Relaxed structures: I41/amd In2S3(001) on Fm-3m CdO(100)

1 cell of In2S3(001) on 5 of CdO(100), with [100] along [01-3]; the film is strained by −2.6% and −2.6% in the plane and +3.4% along its normal. The learned potential PET-MAD placed the film on the substrate, for up to three pairs of terminations. DFT then relaxed up to 6 Å on each side of the interface, with the rest of the substrate held and the rest of the film rigid, and the same atoms of each slab alone.

The interface (50 Cd, 24 In, 50 O and 36 S atoms), relaxed in r2SCAN+rVV10:
160
Lattice="3.3274 6.6548 0 -6.6548 3.3274 0 0 0 60.48" pbc="T T F"
Cd -1.663 1.662 6.98
O -3.328 3.326 6.973
O 0 3.326 6.973
Cd -4.99 4.989 6.98
Cd -1.663 4.989 6.98
Cd 1.665 4.989 6.98
O -3.328 6.654 6.973
O 0 6.654 6.973
O 3.327 6.654 6.973
Cd -1.663 8.317 6.98
O -1.668 1.662 9.316
Cd -3.33 3.325 9.304
Cd -0.003 3.325 9.304
O -4.995 4.989 9.316
O -1.668 4.989 9.316
O 1.66 4.989 9.316
Cd -3.33 6.653 9.304
Cd -0.003 6.653 9.304
Cd 3.325 6.653 9.304
O -1.668 8.317 9.316
O 0 0 11.644
Cd -1.664 1.664 11.644
O -3.327 3.327 11.644
O 0 3.327 11.644
Cd -4.991 4.991 11.644
Cd -1.664 4.991 11.644
Cd 1.664 4.991 11.644
O -3.327 6.655 11.644
O 0 6.655 11.644
Cd -1.664 8.319 11.644
Cd 0 0 13.997
O -1.664 1.664 13.997
Cd -3.327 3.327 13.997
Cd 0 3.327 13.997
O -4.991 4.991 13.997
O -1.664 4.991 13.997
O 1.664 4.991 13.997
Cd -3.327 6.655 13.997
Cd 0 6.655 13.997
O -1.664 8.319 13.997
O 0 0 16.35
Cd -1.664 1.664 16.35
O -3.327 3.327 16.35
O 0 3.327 16.35
Cd -4.991 4.991 16.35
Cd -1.664 4.991 16.35
Cd 1.664 4.991 16.35
O -3.327 6.655 16.35
O 0 6.655 16.35
Cd -1.664 8.319 16.35
Cd 0 0 18.703
O -1.664 1.664 18.703
Cd -3.327 3.327 18.703
Cd 0 3.327 18.703
O -4.991 4.991 18.703
O -1.664 4.991 18.703
O 1.664 4.991 18.703
Cd -3.327 6.655 18.703
Cd 0 6.655 18.703
O -1.664 8.319 18.703
O 0 0 21.056
Cd -1.664 1.664 21.056
O -3.327 3.327 21.056
O 0 3.327 21.056
Cd -4.991 4.991 21.056
Cd -1.664 4.991 21.056
Cd 1.664 4.991 21.056
O -3.327 6.655 21.056
O 0 6.655 21.056
Cd -1.664 8.319 21.056
Cd 0 0 23.409
O -1.664 1.664 23.409
Cd -3.327 3.327 23.409
Cd 0 3.327 23.409
O -4.991 4.991 23.409
O -1.664 4.991 23.409
O 1.664 4.991 23.409
Cd -3.327 6.655 23.409
Cd 0 6.655 23.409
O -1.664 8.319 23.409
Cd -1.633 1.643 25.718
O -3.328 3.328 25.706
O -0.051 3.398 25.738
Cd -5.023 5.013 25.718
Cd 1.663 4.992 25.723
O -3.278 9.913 25.738
Cd -1.675 4.994 25.759
O -3.256 6.644 25.792
O -0.072 6.668 25.792
Cd -1.653 8.317 25.759
O -1.585 1.639 27.929
O -5.071 5.018 27.929
O 1.662 4.992 27.948
Cd -3.327 3.33 27.986
Cd 0.118 6.641 28.121
Cd -3.448 6.672 28.12
Cd -6.624 3.35 28.169
Cd -0.032 3.307 28.169
O -1.909 4.94 28.466
O -1.42 8.377 28.466
In -2.371 4.873 30.716
S -0.057 5.982 30.68
S -3.274 7.339 30.679
In -0.959 8.447 30.716
S -1.732 2.46 30.942
S -4.926 4.205 30.942
In 1.662 4.997 32.114
S -2.476 4.98 33.459
S -0.855 8.342 33.458
In -1.706 2.484 33.569
S 0.791 3.304 33.648
In -4.951 4.183 33.57
S 2.533 6.69 33.648
In -1.666 6.662 35.084
S -1.651 2.496 36.15
S -5.005 4.172 36.151
In 0.769 3.212 36.328
In 2.556 6.784 36.328
S 0.117 5.768 36.533
S -3.449 7.555 36.534
S 0.892 3.454 38.997
S 2.435 6.543 38.999
In -0.121 5.892 39.203
In -3.209 7.429 39.203
S -2.489 5.012 39.38
S -0.842 8.311 39.381
In -0.001 1.673 40.44
S -0.01 5.836 41.891
S -3.321 7.485 41.892
S -1.673 2.509 42.042
S -4.985 4.158 42.041
In -2.497 4.997 41.967
In -0.834 8.325 41.967
In 1.662 4.998 43.494
S -2.505 4.984 44.554
S -0.823 8.338 44.552
In -1.784 2.566 44.729
In -4.872 4.1 44.729
S 0.771 3.215 44.934
S 2.556 6.781 44.934
S -1.546 2.442 47.4
S -5.113 4.225 47.399
In 0.893 3.456 47.603
In 2.433 6.54 47.605
S 0.013 5.823 47.778
S -3.341 7.5 47.778
In -3.33 3.334 48.84
S 0.815 3.298 50.32
S -2.467 5.053 50.335
S 2.512 6.694 50.322
S -0.86 8.268 50.333
In 0.071 5.792 50.371
In -3.397 7.526 50.37
In -0.002 1.671 52.068
In -2.495 5 52.879
S -0.077 5.87 52.947
S -3.252 7.453 52.948
In -0.835 8.323 52.878
S -1.814 2.575 53.498
S -4.843 4.092 53.497

The strained slab of I41/amd In2S3(001) alone (24 In and 36 S atoms), relaxed in r2SCAN+rVV10:
60
Lattice="3.3274 6.6548 0 -6.6548 3.3274 0 0 0 38.4" pbc="T T F"
S -0.153 5.908 7.666
S -3.181 7.423 7.665
S -1.746 2.546 8.211
S -4.915 4.13 8.212
In -2.5 5 8.272
In -0.834 8.331 8.272
In 1.661 5.002 9.092
In -1.606 2.476 10.786
S 0.847 3.371 10.838
In -5.053 4.199 10.787
S -2.52 4.958 10.827
S 2.476 6.632 10.839
S -0.812 8.372 10.827
In -1.668 6.666 12.356
S -1.652 2.5 13.379
S -5.007 4.176 13.38
In 0.768 3.216 13.557
In 2.554 6.788 13.558
S 0.116 5.772 13.762
S -3.451 7.559 13.764
S 0.89 3.459 16.227
S 2.433 6.547 16.229
In -0.123 5.897 16.433
In -3.21 7.434 16.432
S -2.49 5.016 16.61
S -0.843 8.315 16.611
In -0.002 1.677 17.669
S -0.011 5.84 19.121
S -3.323 7.49 19.122
In -2.498 5.002 19.197
In -0.835 8.33 19.196
S -1.675 2.514 19.271
S -4.986 4.163 19.27
In 1.661 5.003 20.723
S -2.507 4.989 21.784
S -0.824 8.342 21.782
In -1.785 2.571 21.959
In -4.873 4.105 21.959
S 0.77 3.219 22.164
S 2.554 6.786 22.164
S -1.547 2.446 24.63
S -5.115 4.23 24.628
In 0.891 3.46 24.833
In 2.431 6.545 24.835
S 0.011 5.828 25.008
S -3.342 7.504 25.008
In -3.332 3.339 26.069
S 0.813 3.302 27.55
S -2.469 5.058 27.565
In 0.069 5.797 27.6
S 2.51 6.698 27.552
In -3.399 7.531 27.599
S -0.861 8.272 27.563
In -0.004 1.676 29.298
In -2.497 5.004 30.109
In -0.837 8.328 30.108
S -0.078 5.875 30.176
S -3.254 7.457 30.178
S -1.816 2.58 30.728
S -4.844 4.096 30.727
